Relaxed point defects in SbAl3Te4LiNa (Imm2)

Each is one defect in a periodic cell, named by the atoms that it adds and removes. Nearby atoms may have rearranged, and its site needn't be the most stable one. Unless it was free, the lattice is the bulk crystal's, which may come from another functional.

One Te vacancy (Al15Li5Na5Sb5Te19, charge +2), relaxed in r2SCAN+rVV10:
49
Lattice="-4.2852 8.5683 0 -8.5704 -4.2841 0 -2.1426 -2.1421 16.9512" pbc="T T T"
Sb -4.279 0.003 0.038
Sb -8.567 4.275 0.035
Sb -4.282 4.279 0.043
Sb -8.578 0.006 0.05
Sb -12.857 4.278 0.051
Al -8.581 -2.142 1.576
Al -4.275 -2.147 1.566
Al -8.569 2.145 1.596
Al -4.28 2.139 1.589
Al -4.285 6.421 1.591
Te -6.424 -2.14 3.107
Te -6.433 6.409 3.149
Te -6.422 2.133 3.154
Te -10.716 2.156 3.156
Te -2.139 2.161 3.156
Li -10.733 0.024 4.743
Li -6.421 -0.042 4.688
Li -2.148 -0.001 4.704
Li -10.711 4.331 4.69
Li -6.393 4.265 4.743
Te -8.544 -4.306 6.464
Te -8.543 0.032 6.458
Te -4.312 0.031 6.472
Te -8.584 4.262 6.456
Te -4.276 4.29 6.518
Al -9.234 -2.132 7.639
Al -3.614 -2.143 7.641
Al -12.774 2.133 8.078
Al -8.564 2.148 8.077
Al -4.357 2.165 8.08
Te -10.804 -2.104 9.649
Te -6.463 1.983 9.618
Te -10.667 2.327 9.615
Te -6.327 6.407 9.648
Na -10.718 -4.276 11.836
Na -10.733 0.15 11.789
Na -6.42 4.163 11.79
Na -6.442 0.052 11.934
Na -10.71 4.253 11.937
Te -8.597 -4.287 13.916
Te -12.861 0.001 13.88
Te -8.625 -0.017 13.898
Te -4.269 -0.001 13.906
Te -8.526 4.283 13.902
Al -8.566 2.131 15.446
Al -4.283 2.156 15.444
Al -8.577 -2.146 15.464
Al -4.277 -2.145 15.452
Al -12.86 2.124 15.451

One Te vacancy (Al15Li5Na5Sb5Te19, charge -2), relaxed in r2SCAN+rVV10:
49
Lattice="-4.2852 8.5683 0 -8.5704 -4.2841 0 -2.1426 -2.1421 16.9512" pbc="T T T"
Sb -4.285 4.278 0.056
Sb -8.573 -4.148 0.165
Sb -8.58 -0.153 0.186
Sb -4.284 -0.146 0.165
Sb -8.564 4.429 0.184
Al -8.571 2.139 1.513
Al -4.349 2.093 1.58
Al -4.221 6.465 1.579
Al -8.347 -2.169 2.159
Al -4.507 -2.125 2.154
Te -6.489 1.93 3.148
Te -10.654 2.357 3.149
Te -2.316 2.193 3.201
Te -6.255 6.371 3.199
Li -6.419 -0.65 4.07
Li -10.715 4.939 4.065
Li -10.713 0.122 4.743
Li -6.416 4.162 4.747
Li -2.133 0 4.785
Te -8.474 -4.239 6.387
Te -8.482 -0.025 6.364
Te -4.366 -0.036 6.382
Te -8.645 4.314 6.369
Te -4.278 4.285 6.462
Al -8.565 2.144 7.91
Al -8.564 -2.129 7.97
Al -4.285 -2.146 7.968
Al -4.293 2.105 7.966
Al -12.837 2.182 7.965
Te -10.716 -2.151 9.537
Te -10.684 2.118 9.529
Te -6.445 2.17 9.527
Te -6.417 6.447 9.531
Te -6.425 -2.131 9.565
Na -10.703 4.275 11.741
Na -10.714 -4.286 11.755
Na -10.709 -0.014 11.786
Na -6.489 0.028 11.762
Na -6.373 4.311 11.761
Te -8.566 -4.293 13.903
Te -4.305 -0.024 13.888
Te -8.552 4.3 13.888
Te -12.84 0.01 13.98
Te -8.589 -0.023 13.985
Al -4.287 -2.146 15.538
Al -4.24 2.091 15.503
Al -8.615 2.183 15.504
Al -8.578 -2.19 15.564
Al -12.85 2.175 15.563

One Te vacancy (Al15Li5Na5Sb5Te19, charge +1, atomic moments summing to 0.3 μB), loosely relaxed in r2SCAN+rVV10:
49
Lattice="-4.2852 8.5683 0 -8.5704 -4.2841 0 -2.1426 -2.1421 16.9512" pbc="T T T"
Sb -8.573 -4.284 0.038
Sb -8.578 0 0.045
Sb -4.279 -0.005 0.034
Sb -8.564 4.275 0.029
Sb -4.286 4.282 0.04
Al -8.587 -2.144 1.591
Al -4.269 -2.15 1.578
Al -8.571 2.143 1.599
Al -4.273 2.135 1.591
Al -4.294 6.428 1.593
Te -6.423 -2.144 3.115
Te -6.416 2.133 3.143
Te -10.723 2.154 3.147
Te -2.143 2.141 3.169
Te -6.432 6.434 3.159
Li -6.438 -0.036 4.731
Li -10.708 4.321 4.742
Li -10.723 0.029 4.79
Li -6.387 4.263 4.779
Li -2.147 0.001 4.854
Te -8.551 0.058 6.46
Te -8.557 4.266 6.453
Te -8.482 -4.321 6.554
Te -4.391 0.03 6.565
Te -4.274 4.287 6.572
Al -9.668 -2.134 7.363
Al -7.569 6.447 7.459
Al -12.757 2.138 8.131
Al -8.553 2.151 8.057
Al -4.334 2.16 8.144
Te -6.482 1.978 9.644
Te -10.626 2.326 9.65
Te -10.802 -2.092 9.704
Te -6.295 6.4 9.704
Na -10.724 -4.268 11.812
Na -6.447 -0.046 11.834
Na -10.723 0.134 11.769
Na -6.408 4.15 11.761
Na -10.723 4.331 11.845
Te -8.583 -4.282 13.9
Te -12.857 0.001 13.883
Te -8.598 -0.018 13.887
Te -4.293 0 13.89
Te -8.546 4.288 13.876
Al -4.281 -2.145 15.435
Al -12.857 2.131 15.441
Al -8.564 2.137 15.428
Al -4.288 2.154 15.438
Al -8.576 -2.145 15.453

One Te vacancy (Al15Li5Na5Sb5Te19, charge -1, atomic moments summing to 0.4 μB), relaxed in r2SCAN+rVV10:
49
Lattice="-4.2852 8.5683 0 -8.5704 -4.2841 0 -2.1426 -2.1421 16.9512" pbc="T T T"
Sb -8.547 -4.199 0.144
Sb -8.548 -0.094 0.146
Sb -4.309 -0.091 0.144
Sb -4.284 4.282 0.095
Sb -8.591 4.371 0.143
Al -8.57 2.139 1.566
Al -4.268 2.106 1.622
Al -4.298 6.456 1.624
Al -8.228 -2.15 1.937
Al -4.624 -2.142 1.933
Te -6.442 1.985 3.168
Te -2.125 2.17 3.162
Te -10.696 2.298 3.172
Te -6.444 6.392 3.16
Li -6.42 -0.479 4.347
Li -10.717 4.765 4.346
Li -2.14 -0.005 4.788
Li -10.698 0.061 4.764
Li -6.433 4.217 4.766
Te -8.5 -4.246 6.391
Te -8.495 -0.033 6.377
Te -4.353 -0.033 6.388
Te -8.637 4.32 6.374
Te -4.28 4.289 6.433
Al -8.567 2.145 7.912
Al -8.566 -2.137 7.986
Al -4.284 -2.143 7.985
Al -4.305 2.123 7.957
Al -12.828 2.168 7.962
Te -10.73 -2.157 9.522
Te -10.68 2.127 9.515
Te -6.45 2.168 9.511
Te -6.405 6.449 9.522
Te -6.425 -2.138 9.568
Na -10.707 -0.011 11.741
Na -6.452 0.034 11.745
Na -6.41 4.301 11.739
Na -10.723 -4.282 11.757
Na -10.687 4.262 11.751
Te -8.564 -4.292 13.905
Te -12.843 -0.035 13.942
Te -8.588 0.026 13.947
Te -4.313 -0.031 13.931
Te -8.539 4.312 13.931
Al -8.571 -2.138 15.499
Al -12.855 2.127 15.5
Al -4.26 2.095 15.514
Al -8.593 2.185 15.514
Al -4.286 -2.144 15.553

One Sb vacancy (Al15Li5Na5Sb4Te20, charge +3), relaxed in r2SCAN+rVV10:
49
Lattice="-4.2852 8.5683 0 -8.5704 -4.2841 0 -2.1426 -2.1421 16.9512" pbc="T T T"
Sb -4.263 0.025 0.102
Sb -8.595 4.256 0.099
Al -4.284 -2.145 1.609
Al -8.556 2.075 1.608
Al -4.299 2.204 1.612
Al -8.577 -1.694 1.978
Al -4.278 5.967 1.974
Te -6.397 -2.213 3.207
Te -6.431 2.144 3.154
Te -2.187 2.111 3.22
Te -10.667 2.165 3.214
Te -6.456 6.491 3.204
Li -6.417 0.006 4.892
Li -6.447 4.278 4.9
Li -10.707 -0.003 4.954
Li -2.12 0.008 4.994
Li -10.733 4.261 4.99
Te -8.566 -4.276 6.52
Te -8.55 -0.005 6.479
Te -4.298 -0.002 6.474
Te -8.569 4.281 6.485
Te -4.298 4.29 6.469
Al -4.3 -2.141 8.025
Al -12.849 2.133 8.037
Al -8.569 2.136 8.03
Al -4.291 2.144 8.017
Al -8.566 -2.126 8.054
Te -10.726 -2.112 9.548
Te -6.426 2.122 9.546
Te -6.436 6.423 9.532
Te -6.423 -2.131 9.575
Te -10.708 2.129 9.56
Na -10.658 -4.292 11.533
Na -6.46 4.289 11.543
Na -10.698 -0.005 11.635
Na -6.407 0.019 11.636
Na -10.691 4.276 11.602
Te -8.6 -4.242 13.835
Te -12.938 -0.02 13.818
Te -4.181 0.018 13.824
Te -8.518 4.25 13.846
Te -8.558 -0.002 13.873
Al -4.758 -2.139 15.054
Al -12.385 2.143 15.051
Al -8.512 -2.12 15.426
Al -8.631 2.118 15.423
Al -4.285 2.142 15.405
Sb -10.7 -2.175 16.926
Sb -6.442 2.164 16.924

One Sb vacancy (Al15Li5Na5Sb4Te20, charge -3), relaxed in r2SCAN+rVV10:
49
Lattice="-4.2852 8.5683 0 -8.5704 -4.2841 0 -2.1426 -2.1421 16.9512" pbc="T T T"
Sb -8.504 -0.221 0.07
Sb -4.343 4.491 0.068
Al -8.269 -2.865 1.225
Al -4.564 7.15 1.222
Al -8.628 2.075 1.487
Al -4.225 2.196 1.484
Al -4.28 -2.151 1.567
Te -2.007 2.101 2.937
Te -10.848 2.186 2.942
Te -6.413 -2.151 3.134
Te -6.428 2.139 3.055
Te -6.432 6.437 3.129
Li -10.715 -0.003 4.557
Li -6.439 0.015 4.707
Li -2.194 0.065 4.679
Li -10.644 4.224 4.688
Li -6.403 4.27 4.7
Te -8.566 -4.275 6.469
Te -8.592 0.015 6.471
Te -4.289 0.013 6.499
Te -8.542 4.282 6.509
Te -4.261 4.292 6.479
Al -8.57 -2.133 8.033
Al -12.864 2.157 8.043
Al -4.269 -2.135 8.062
Al -8.569 2.135 8.062
Al -4.282 2.158 8.053
Te -10.707 -2.125 9.613
Te -6.428 -2.118 9.602
Te -10.722 2.136 9.613
Te -6.421 2.131 9.622
Te -6.418 6.432 9.639
Na -10.719 4.296 11.81
Na -10.798 -4.218 11.902
Na -10.841 0.003 11.903
Na -6.306 -0.006 11.907
Na -6.355 4.22 11.903
Te -8.567 -4.288 13.88
Te -8.572 -0.011 13.873
Te -8.586 4.268 13.879
Te -4.257 -0.143 14.09
Te -12.889 0.108 14.083
Al -8.467 -2.163 15.453
Al -8.663 2.141 15.452
Al -4.282 2.129 15.472
Al -3.5 -2.449 15.777
Al -13.64 2.434 15.794
Sb -6.175 -2.151 16.912
Sb -10.959 2.132 16.909

One Sb vacancy (Al15Li5Na5Sb4Te20, charge +1), relaxed in r2SCAN+rVV10:
49
Lattice="-4.2852 8.5683 0 -8.5704 -4.2841 0 -2.1426 -2.1421 16.9512" pbc="T T T"
Sb -4.223 0.076 0.067
Sb -8.618 4.209 0.071
Al -8.574 -2.36 1.351
Al -4.295 6.614 1.378
Al -4.29 -2.14 1.546
Al -8.543 2.047 1.622
Al -4.315 2.23 1.624
Te -6.502 -2.257 2.994
Te -2.06 2.126 3.001
Te -10.795 2.161 3.008
Te -6.37 6.536 3.008
Te -6.43 2.142 3.203
Li -6.465 -0.095 4.788
Li -10.71 0 4.786
Li -2.156 0.042 4.825
Li -10.707 4.246 4.826
Li -6.39 4.371 4.793
Te -8.576 -4.277 6.489
Te -8.581 -0.001 6.485
Te -4.312 -0.017 6.469
Te -8.548 4.291 6.465
Te -4.268 4.285 6.482
Al -4.286 -2.149 8.046
Al -12.846 2.146 8.047
Al -8.559 2.148 8.036
Al -4.294 2.133 8.031
Al -8.578 -2.138 8.056
Te -10.731 -2.151 9.591
Te -6.428 -2.154 9.598
Te -6.424 2.138 9.59
Te -10.698 2.162 9.59
Te -6.423 6.42 9.59
Na -10.644 -4.288 11.749
Na -10.821 0.015 11.712
Na -6.298 -0.018 11.729
Na -6.489 4.279 11.746
Na -10.701 4.282 11.776
Te -8.567 0.004 13.791
Te -8.561 -4.399 14.03
Te -4.181 -0.062 14.011
Te -12.951 0.059 13.995
Te -8.564 4.415 14.041
Al -8.478 -2.124 15.371
Al -8.655 2.133 15.368
Al -4.28 2.143 15.441
Al -4.044 -2.091 15.697
Al -13.051 2.097 15.66
Sb -10.645 -2.214 16.923
Sb -6.489 2.207 16.921

One Sb vacancy (Al15Li5Na5Sb4Te20, charge -1), relaxed in r2SCAN+rVV10:
49
Lattice="-4.2852 8.5683 0 -8.5704 -4.2841 0 -2.1426 -2.1421 16.9512" pbc="T T T"
Sb -8.505 -0.355 0.073
Sb -4.348 4.632 0.078
Al -4.284 -2.144 1.516
Al -8.625 1.995 1.494
Al -4.231 2.281 1.495
Al -8.558 -2.855 1.59
Al -4.297 7.127 1.597
Te -6.428 2.138 3.009
Te -6.416 -2.171 3.101
Te -10.727 2.133 3.106
Te -2.125 2.14 3.1
Te -6.44 6.44 3.105
Li -6.44 0.011 4.717
Li -6.401 4.259 4.72
Li -10.72 -0.009 4.782
Li -2.223 0.004 4.783
Li -10.625 4.269 4.786
Te -8.571 -4.291 6.457
Te -8.564 0.009 6.473
Te -4.32 0.001 6.51
Te -8.521 4.291 6.507
Te -4.294 4.28 6.497
Al -8.568 -2.146 8.018
Al -12.868 2.15 8.045
Al -8.562 2.139 8.046
Al -4.271 -2.139 8.07
Al -4.292 2.144 8.059
Te -10.701 -2.126 9.582
Te -6.438 -2.146 9.59
Te -10.713 2.135 9.586
Te -6.432 2.128 9.614
Te -6.42 6.444 9.632
Na -10.707 4.277 11.748
Na -10.704 -4.203 11.807
Na -10.706 0.005 11.794
Na -6.434 -0.02 11.797
Na -6.423 4.233 11.804
Te -8.53 -4.337 13.905
Te -12.839 0.006 13.921
Te -4.296 -0.001 13.921
Te -8.598 4.345 13.908
Te -8.57 0.002 13.967
Al -3.553 -2.117 15.433
Al -13.573 2.126 15.43
Al -8.413 -2.2 15.478
Al -4.284 2.144 15.474
Al -8.721 2.203 15.477
Sb -6.07 -2.084 16.908
Sb -11.062 2.081 16.907

One Sb vacancy (Al15Li5Na5Sb4Te20, charge -2, atomic moments summing to 0.4 μB), relaxed in r2SCAN+rVV10:
49
Lattice="-4.2852 8.5683 0 -8.5704 -4.2841 0 -2.1426 -2.1421 16.9512" pbc="T T T"
Sb -8.499 -0.286 0.067
Sb -4.353 4.563 0.061
Al -8.402 -2.88 1.364
Al -4.436 7.146 1.377
Al -8.629 2.031 1.494
Al -4.222 2.246 1.488
Al -4.282 -2.148 1.555
Te -6.423 2.14 3.03
Te -2.041 2.125 2.989
Te -10.805 2.152 3.006
Te -6.421 -2.167 3.114
Te -6.431 6.447 3.117
Li -10.718 -0.009 4.672
Li -6.439 0.01 4.71
Li -2.206 0.05 4.724
Li -10.636 4.237 4.731
Li -6.401 4.266 4.707
Te -8.569 -4.284 6.462
Te -8.58 0.011 6.472
Te -4.301 0.005 6.505
Te -8.532 4.282 6.505
Te -4.277 4.279 6.488
Al -8.57 -2.142 8.025
Al -12.866 2.15 8.04
Al -4.268 -2.141 8.062
Al -8.562 2.136 8.055
Al -4.286 2.147 8.061
Te -10.703 -2.126 9.604
Te -6.432 -2.134 9.593
Te -10.718 2.136 9.596
Te -6.425 2.13 9.624
Te -6.418 6.436 9.633
Na -10.714 4.284 11.779
Na -10.752 -4.216 11.857
Na -10.779 0.02 11.855
Na -6.367 -0.023 11.852
Na -6.378 4.235 11.858
Te -8.551 -4.319 13.903
Te -8.571 -0.005 13.918
Te -8.59 4.308 13.896
Te -4.276 -0.081 14.018
Te -12.866 0.085 14.029
Al -8.438 -2.181 15.465
Al -4.282 2.141 15.475
Al -8.703 2.172 15.462
Al -3.537 -2.279 15.63
Al -13.619 2.281 15.649
Sb -6.128 -2.12 16.921
Sb -11.011 2.11 16.923

One Li vacancy (Al15Li4Na5Sb5Te20, charge -1), relaxed in r2SCAN+rVV10:
49
Lattice="-4.2852 8.5683 0 -8.5704 -4.2841 0 -2.1426 -2.1421 16.9512" pbc="T T T"
Sb -8.568 -4.282 0.044
Sb -8.575 -0.007 0.043
Sb -4.286 -0.006 0.04
Sb -4.292 4.271 0.047
Sb -8.571 4.277 0.053
Al -8.531 -2.145 1.63
Al -4.332 -2.148 1.625
Al -8.522 2.135 1.627
Al -4.329 2.132 1.629
Al -4.287 6.422 1.603
Te -2.146 2.136 3.144
Te -10.708 2.156 3.15
Te -6.43 -2.014 3.197
Te -6.426 2.009 3.203
Te -6.435 6.405 3.151
Li -10.65 -0.002 4.845
Li -6.423 4.217 4.786
Li -10.714 4.349 4.787
Li -2.2 -0.01 4.852
Te -8.441 0.002 6.422
Te -4.412 0 6.423
Te -8.583 -4.274 6.478
Te -8.569 4.287 6.48
Te -4.266 4.278 6.477
Al -8.566 -2.088 8
Al -4.289 -2.097 7.992
Al -12.855 2.143 8.019
Al -8.562 2.099 7.99
Al -4.286 2.092 7.997
Te -10.712 -2.138 9.557
Te -6.425 -2.148 9.573
Te -10.706 2.139 9.561
Te -6.425 2.156 9.571
Te -6.432 6.435 9.563
Na -10.704 -4.274 11.7
Na -10.714 -0.001 11.702
Na -6.421 0.005 11.7
Na -10.712 4.283 11.703
Na -6.425 4.291 11.701
Te -8.571 -4.296 13.874
Te -12.858 -0.013 13.871
Te -8.57 0.002 13.869
Te -4.282 -0.005 13.868
Te -8.567 4.286 13.868
Al -8.573 -2.146 15.435
Al -4.287 -2.143 15.437
Al -12.852 2.126 15.439
Al -8.576 2.146 15.436
Al -4.288 2.131 15.439

One Al vacancy (Al14Li5Na5Sb5Te20, charge -3), relaxed in r2SCAN+rVV10:
49
Lattice="-4.2852 8.5683 0 -8.5704 -4.2841 0 -2.1426 -2.1421 16.9512" pbc="T T T"
Sb -8.546 -4.266 0.046
Sb -8.573 4.277 0.013
Sb -4.311 4.252 0.044
Al -8.567 -2.029 1.507
Al -4.293 -2.044 1.455
Al -8.566 2.032 1.456
Al -4.297 2.014 1.503
Al -4.288 6.419 1.557
Te -6.414 -2.144 3.128
Te -10.698 2.131 3.123
Te -6.447 2.136 3.129
Te -2.149 2.136 3.124
Te -6.448 6.433 3.124
Li -10.711 -0.011 4.742
Li -6.42 -0.004 4.738
Li -2.134 0.004 4.745
Li -10.714 4.286 4.733
Li -6.432 4.278 4.73
Te -8.569 -4.266 6.501
Te -8.56 -0.016 6.498
Te -4.28 0.006 6.501
Te -8.573 4.287 6.485
Te -4.284 4.29 6.485
Al -8.566 2.138 8.043
Al -12.857 2.151 8.047
Al -8.568 -2.139 8.091
Al -4.296 -2.144 8.059
Al -4.271 2.152 8.062
Te -10.717 -2.124 9.638
Te -6.419 -2.146 9.638
Te -10.711 2.147 9.581
Te -6.423 2.151 9.598
Te -6.433 6.426 9.596
Na -10.704 -4.324 11.869
Na -6.459 0.048 11.878
Na -10.736 0.099 11.888
Na -10.695 4.206 11.885
Na -6.43 4.287 11.855
Te -8.568 -4.408 13.821
Te -8.589 0.087 13.837
Te -12.895 -0.135 13.942
Te -4.291 -0.014 13.948
Te -8.537 4.392 13.94
Al -12.851 2.125 15.333
Al -8.579 2.134 15.335
Al -4.378 -2.106 15.583
Al -4.195 2.079 15.582
Sb -10.429 -2.163 16.797
Sb -6.719 -2.137 16.79

One Al vacancy (Al14Li5Na5Sb5Te20, charge -2, atomic moments summing to 0.5 μB), relaxed in r2SCAN+rVV10:
49
Lattice="-4.2852 8.5683 0 -8.5704 -4.2841 0 -2.1426 -2.1421 16.9512" pbc="T T T"
Sb -0.042 -0.007 0.007
Sb -4.244 4.269 0.006
Al -8.549 -2.077 1.506
Al -4.326 -2.094 1.495
Al -8.535 2.072 1.49
Al -4.315 2.057 1.507
Al -4.289 6.415 1.551
Te -6.434 -2.17 3.145
Te -10.694 2.123 3.096
Te -2.147 2.135 3.075
Te -6.431 2.157 3.144
Te -6.453 6.433 3.102
Li -10.718 -0.021 4.745
Li -2.131 0.01 4.75
Li -6.424 -0.006 4.762
Li -10.712 4.253 4.763
Li -6.434 4.303 4.765
Te -8.569 -4.271 6.502
Te -8.571 -0.008 6.497
Te -4.278 0.008 6.503
Te -8.575 4.295 6.497
Te -4.28 4.289 6.493
Al -8.569 2.145 8.047
Al -8.569 -2.136 8.085
Al -4.297 -2.135 8.069
Al -12.856 2.148 8.054
Al -4.271 2.151 8.068
Te -10.712 -2.125 9.639
Te -6.427 -2.138 9.64
Te -10.71 2.148 9.594
Te -6.428 2.151 9.598
Te -6.43 6.435 9.603
Na -6.432 4.291 11.8
Na -10.626 -4.318 11.854
Na -10.604 0.076 11.866
Na -6.523 0.061 11.85
Na -10.82 4.228 11.859
Te -12.854 -0.089 13.885
Te -4.292 -0.014 13.906
Te -8.577 4.344 13.889
Te -8.588 -4.285 13.973
Te -8.556 -0.031 13.982
Al -12.878 2.135 15.336
Al -8.554 2.122 15.34
Al -4.444 -2.132 15.497
Al -4.132 2.105 15.494
Sb -10.383 -2.153 16.838
Sb -6.763 -2.154 16.841
Sb -10.718 2.132 16.947

One interstitial Te atom (Al15Li5Na5Sb5Te21, charge -2), relaxed in r2SCAN+rVV10:
51
Lattice="-4.2852 8.5683 0 -8.5704 -4.2841 0 -2.1426 -2.1421 16.9512" pbc="T T T"
Sb -4.278 0.021 0.021
Sb -0.011 -0.005 0.02
Sb -8.538 0.023 0.125
Sb -8.598 4.23 0.099
Sb -4.284 4.296 0.176
Al -8.563 -2.173 1.603
Al -4.285 -2.136 1.554
Al -8.55 2.132 1.705
Al -4.283 2.121 1.656
Al -4.31 6.477 1.656
Te -6.399 -2.121 3.128
Te -2.125 2.047 3.175
Te -10.726 2.208 3.206
Te -6.484 6.42 3.164
Te -6.401 2.144 3.258
Li -10.72 -0.023 4.671
Li -6.331 -0.06 4.926
Li -2.365 -0.084 4.919
Li -6.516 4.336 4.935
Li -10.483 4.385 4.888
Te -8.563 -4.279 6.111
Te -8.625 0.112 6.294
Te -4.227 4.183 6.308
Te -8.517 4.445 6.749
Te -4.343 -0.15 6.756
Al -8.87 -2.148 7.702
Al -12.547 2.162 7.708
Al -8.469 2.148 8.005
Al -4.386 2.146 8.017
Al -4.284 -2.138 8.696
Te -7.004 -2.178 9.354
Te -5.848 6.466 9.355
Te -10.836 -2.119 9.472
Te -10.579 2.134 9.474
Te -6.432 2.143 9.636
Te -4.284 -2.148 11.345
Na -10.687 -4.354 11.585
Na -10.699 0.006 11.645
Na -10.742 4.355 11.596
Na -6.451 -0.145 11.654
Na -6.392 4.428 11.652
Te -8.572 -4.294 13.889
Te -12.854 -0.011 13.905
Te -8.563 -0.004 13.915
Te -4.265 0.161 14.007
Te -8.584 4.141 14.014
Al -8.582 -2.153 15.436
Al -4.289 -2.129 15.371
Al -12.846 2.129 15.43
Al -8.56 2.078 15.567
Al -4.287 2.212 15.577

One interstitial Te atom (Al15Li5Na5Sb5Te21, charge -1, atomic moments summing to 0.6 μB), relaxed in r2SCAN+rVV10:
51
Lattice="-4.2852 8.5683 0 -8.5704 -4.2841 0 -2.1426 -2.1421 16.9512" pbc="T T T"
Sb -4.285 0.017 0.035
Sb -0.007 -0.003 0.032
Sb -8.549 0.01 0.108
Sb -8.591 4.247 0.089
Sb -4.284 4.291 0.146
Al -8.567 -2.167 1.612
Al -4.287 -2.137 1.57
Al -4.291 2.126 1.65
Al -4.296 6.463 1.642
Al -8.555 2.134 1.677
Te -6.408 -2.127 3.141
Te -6.415 2.143 3.244
Te -2.135 2.064 3.18
Te -10.719 2.199 3.2
Te -6.464 6.418 3.158
Li -10.718 -0.017 4.688
Li -6.358 -0.053 4.894
Li -2.31 -0.08 4.889
Li -6.492 4.334 4.897
Li -10.534 4.368 4.873
Te -8.562 -4.279 6.234
Te -8.621 0.065 6.346
Te -4.236 4.225 6.353
Te -4.331 -0.109 6.69
Te -8.522 4.404 6.69
Al -8.906 -2.145 7.794
Al -12.515 2.154 7.793
Al -8.471 2.134 8.006
Al -4.384 2.157 8.014
Al -4.288 -2.136 8.49
Te -6.958 -2.176 9.404
Te -5.896 6.473 9.405
Te -10.871 -2.114 9.524
Te -10.552 2.131 9.521
Te -6.431 2.142 9.618
Te -4.271 -2.144 11.107
Na -10.665 -4.282 11.645
Na -10.74 4.3 11.645
Na -6.461 -0.075 11.685
Na -10.703 0.008 11.698
Na -6.387 4.349 11.683
Te -8.563 -4.292 13.896
Te -12.856 -0.016 13.905
Te -8.564 0.004 13.912
Te -4.271 0.109 13.974
Te -8.578 4.189 13.981
Al -8.58 -2.145 15.442
Al -4.29 -2.131 15.407
Al -12.849 2.126 15.438
Al -8.563 2.102 15.538
Al -4.287 2.184 15.545

One interstitial Sb atom (Al15Li5Na5Sb6Te20, charge +1), loosely relaxed in r2SCAN+rVV10:
51
Lattice="-4.2852 8.5683 0 -8.5704 -4.2841 0 -2.1426 -2.1421 16.9512" pbc="T T T"
Sb -4.295 -0.043 0.003
Sb -8.618 4.26 0.043
Sb -8.558 -0.011 0.069
Sb -4.274 4.256 0.052
Al -8.588 -2.188 1.551
Al -4.297 -2.161 1.574
Al -8.563 2.13 1.607
Al -4.292 2.091 1.561
Al -4.279 6.417 1.564
Te -6.447 -2.142 3.103
Te -2.153 2.033 3.111
Te -6.409 2.124 3.149
Te -10.728 2.18 3.136
Te -6.422 6.417 3.114
Li -10.917 -0.043 4.544
Li -6.408 -0.047 4.749
Li -10.692 4.341 4.746
Li -6.468 4.286 4.721
Li -2.015 -0.063 4.821
Te -8.738 0.06 6.127
Te -4.25 -0.176 6.423
Te -4.321 4.214 6.385
Te -8.433 -4.233 6.545
Te -8.567 4.377 6.455
Al -8.674 2.135 7.743
Al -8.833 -1.947 7.823
Al -4.277 2.014 7.828
Al -12.62 2.063 7.934
Al -3.922 -2.177 8.107
Te -6.527 1.907 9.332
Te -10.884 -2.26 9.503
Te -10.552 1.972 9.533
Te -6.024 6.231 9.57
Sb -7.648 -0.745 9.935
Te -5.222 -1.974 10.368
Na -2.265 -0.189 11.656
Na -10.746 4.113 11.72
Na -10.687 -0.187 11.759
Na -6.52 4.254 11.756
Na -6.367 0.709 12.336
Te -8.611 -4.309 13.806
Te -12.89 -0.066 13.83
Te -8.625 4.19 13.884
Te -8.67 -0.022 13.976
Te -4.138 -0.014 13.989
Al -8.588 -2.214 15.428
Al -4.291 -2.219 15.426
Al -12.862 2.114 15.363
Al -8.593 2.112 15.509
Al -4.26 2.142 15.481
Sb -6.418 6.386 16.94

One interstitial Sb atom (Al15Li5Na5Sb6Te20, charge +3), loosely relaxed in r2SCAN+rVV10:
51
Lattice="-4.2852 8.5683 0 -8.5704 -4.2841 0 -2.1426 -2.1421 16.9512" pbc="T T T"
Sb -8.625 4.258 0.008
Sb -8.585 -0.036 0.08
Sb -4.245 4.241 0.061
Sb -4.296 8.519 0.073
Al -8.583 -2.185 1.62
Al -4.315 -2.173 1.56
Al -8.596 2.136 1.592
Al -4.263 2.069 1.552
Al -4.282 6.382 1.617
Te -6.428 -2.136 3.121
Te -6.415 2.092 3.071
Te -2.166 2.087 3.131
Te -6.461 6.378 3.086
Te -10.713 2.131 3.153
Li -2.35 -0.061 4.711
Li -10.634 -0.036 4.738
Li -6.224 4.237 4.665
Li -10.69 4.305 4.735
Li -6.473 -0.008 4.768
Te -8.679 -4.23 6.204
Te -8.425 4.281 6.227
Te -4.184 4.31 6.42
Te -8.563 0.01 6.51
Te -4.382 -0.002 6.497
Al -4.051 -2.226 7.843
Al -12.9 2.252 7.771
Al -8.78 -2.215 7.882
Al -8.445 2.246 7.872
Al -4.313 2.184 7.986
Sb -6.41 -2.814 9.185
Te -10.696 2.777 9.338
Te -10.771 -2.01 9.544
Te -6.444 2.176 9.528
Te -6.308 6.548 9.457
Na -10.656 0.17 11.503
Na -2.277 0.094 11.576
Na -6.311 4.488 11.552
Te -6.447 -1.969 11.717
Na -6.514 1.023 12.242
Na -10.684 3.643 12.346
Te -12.761 -0.061 13.83
Te -8.86 -4.374 13.893
Te -8.807 -0.04 13.931
Te -4.215 -0.042 13.914
Te -8.224 4.173 13.91
Al -8.629 -2.238 15.417
Al -4.251 -2.223 15.406
Al -12.914 2.061 15.414
Al -4.264 2.112 15.443
Al -8.552 2.086 15.502
Sb -6.435 -2.204 16.897
